Relaxed structures: Yb3Ge5 on ZnS(001)

The contact is strained to fit the semiconductor's face, in one or more orientations, and the learned potential PET-MAD chose the terminations. DFT then relaxed each cell, with the semiconductor's middle held.

A periodic cell with two interfaces (Ge34S70Yb26Zn63), relaxed in r2SCAN:
193
Lattice="3.8099 7.6198 0 -11.4297 3.8099 0 1.9676 2.5745 39.8676" pbc="T T T"
S -3.81 1.905 0.673
S 0 1.905 0.673
S -7.62 5.715 0.673
S -3.81 5.715 0.673
S 0 5.715 0.673
S -7.62 9.525 0.673
S -3.81 9.525 0.673
Zn -1.905 1.905 2.021
Zn -9.525 5.715 2.021
Zn -5.715 5.715 2.021
Zn -1.905 5.715 2.021
Zn 1.905 5.715 2.021
Zn -5.715 9.525 2.021
Zn -1.905 9.525 2.021
S -9.525 3.81 3.368
S -5.715 3.81 3.368
S -1.905 3.81 3.368
S 1.905 3.81 3.368
S -5.715 7.62 3.368
S -1.905 7.62 3.368
S 1.905 7.62 3.368
Zn -7.62 3.81 4.715
Zn -3.81 3.81 4.715
Zn 0 3.81 4.715
Zn -7.62 7.62 4.715
Zn -3.81 7.62 4.715
Zn 0 7.62 4.715
Zn 3.81 7.62 4.715
S -3.802 1.905 6.077
S 0 1.914 6.084
S -7.628 5.716 6.068
S -3.795 5.716 6.073
S 0.003 5.707 6.08
S -7.609 9.524 6.068
S -3.812 9.523 6.081
Zn -9.524 5.722 7.448
Zn -5.714 5.741 7.402
Zn 1.92 5.713 7.422
Zn -1.9 9.486 7.435
Zn -1.904 1.917 7.454
Zn -1.897 5.699 7.456
Zn -5.715 9.545 7.452
S -5.706 3.825 8.728
S 1.986 3.827 8.818
S -5.727 7.618 8.79
S -1.895 7.595 8.8
S 1.911 7.611 8.77
S -5.735 11.448 8.798
S -1.919 3.807 8.856
Zn -7.569 3.833 10.095
Zn 0.072 3.809 10.08
Zn 0.025 7.573 10.146
Zn -3.945 3.778 10.189
Zn -3.838 7.605 10.151
Zn 3.776 7.632 10.163
Zn -7.519 7.681 10.256
S -3.795 9.549 11.388
S 0.016 1.897 11.62
S -7.696 5.678 11.599
S -3.758 5.731 11.619
S 0.039 5.719 11.649
S 0.073 9.442 11.576
S -7.672 9.628 11.703
Yb -1.909 3.818 12.425
Yb 1.952 3.738 12.744
Yb -5.531 11.095 12.865
Yb -2.043 8.204 13.039
Yb 1.836 7.559 13.188
Yb -5.742 5.771 13.561
Ge -0.254 3.52 14.806
Ge -4.185 9.228 14.834
Ge -1.973 10.702 15.103
Ge 1.866 5.16 15.313
Ge -7.817 7.113 15.334
Ge 3.936 8.678 15.326
Ge -0.15 8.91 15.276
Ge -3.717 6.836 15.562
Yb -2.857 3.934 16.201
Ge -8.907 5.038 16.235
Yb -6.658 9.66 16.277
Ge -1.32 6.967 16.442
Ge -0.099 4.818 16.958
Ge -3.872 10.596 16.953
Yb -6.035 5.725 17.261
Yb 1.592 7.609 17.283
Ge 0.484 1.331 17.902
Ge -3.403 7.203 18.117
Yb -1.471 9.597 18.237
Yb -9.056 7.652 18.253
Ge -2.302 2.634 18.901
Ge -3.725 4.749 18.92
Ge -7.516 10.381 18.944
Ge -6.058 8.24 19.013
Yb -0.931 5.434 19.623
Yb -4.712 11.008 19.764
Ge -5.829 4.416 20.035
Ge 1.793 6.416 20.216
Ge 0.235 8.35 20.205
Ge -7.332 6.38 20.394
Yb 3.37 9.137 20.762
Yb -4.255 7.197 21.081
Ge 1.563 3.993 21.169
Ge -2.376 9.551 21.59
Yb -7.231 9.143 21.732
Yb -3.611 3.36 21.766
Ge -2.004 5.737 22.288
Ge -5.793 12.184 22.322
Ge -0.268 3.985 22.858
Ge -4.647 10.014 22.851
Ge -6.842 6.354 23.027
Yb 0.652 7.041 22.95
Ge 3.535 7.598 23.41
Ge 2.099 9.644 23.505
Ge -2.499 11.411 23.453
Ge -2.36 7.789 23.635
Ge -4.152 5.674 23.696
Yb 2.627 4.446 25.086
Yb -4.977 8.12 25.225
Yb -5.079 11.996 25.193
Yb -1.487 4.475 25.437
S 0.745 6.381 25.736
Yb -5.258 4.427 26.125
Yb 2.682 8.295 26.156
S 0.776 2.659 26.315
Yb -1.33 8.123 26.366
S -6.83 10.059 26.362
S -7.212 6.365 26.813
S 0.506 10.182 26.777
S -3.408 10.12 26.895
S -3.482 6.372 27.141
Zn 0.675 6.209 28.214
Zn -9.26 6.417 28.159
Zn -5.525 10.157 28.23
Zn -5.49 6.529 28.416
Zn -1.663 6.251 28.661
Zn -2.15 10.218 28.771
Zn 1.482 10.196 28.781
S 1.928 4.503 29.532
S 1.968 8.135 29.566
S -5.612 12.112 29.566
S -5.634 4.582 29.801
S -5.629 8.377 29.754
S -1.869 8.308 29.924
S -1.912 4.392 30.008
Zn 3.892 8.263 30.945
Zn -7.645 8.352 30.969
Zn 0.179 4.383 31.077
Zn 0.149 8.245 31.106
Zn -3.827 12.165 31.071
Zn -3.809 8.331 31.204
Zn -3.828 4.47 31.283
S 0.095 6.326 32.428
S -7.588 6.454 32.398
S 3.895 10.112 32.417
S -7.566 10.211 32.387
S -3.774 6.416 32.523
S 0.059 10.129 32.506
S -3.776 10.276 32.47
Zn -9.461 6.379 33.795
Zn -5.713 6.392 33.81
Zn -1.81 6.383 33.8
Zn 1.987 6.387 33.791
Zn -5.693 10.2 33.795
Zn -1.868 10.188 33.817
Zn 2 10.191 33.8
S -1.842 4.479 35.153
S 1.968 4.479 35.153
S -5.652 8.289 35.153
S -1.842 8.289 35.153
S 1.968 8.289 35.153
S -5.652 12.099 35.153
S -1.842 12.099 35.153
Zn -3.747 4.479 36.5
Zn 0.063 4.479 36.5
Zn -7.557 8.289 36.5
Zn -3.747 8.289 36.5
Zn 0.063 8.289 36.5
Zn 3.873 8.289 36.5
Zn -3.747 12.099 36.5
S -7.557 6.384 37.847
S -3.747 6.384 37.847
S 0.063 6.384 37.847
S -7.557 10.194 37.847
S -3.747 10.194 37.847
S 0.063 10.194 37.847
S 3.873 10.194 37.847
Zn -9.462 6.384 39.194
Zn -5.652 6.384 39.194
Zn -1.842 6.384 39.194
Zn 1.968 6.384 39.194
Zn -5.652 10.194 39.194
Zn -1.842 10.194 39.194
Zn 1.968 10.194 39.194
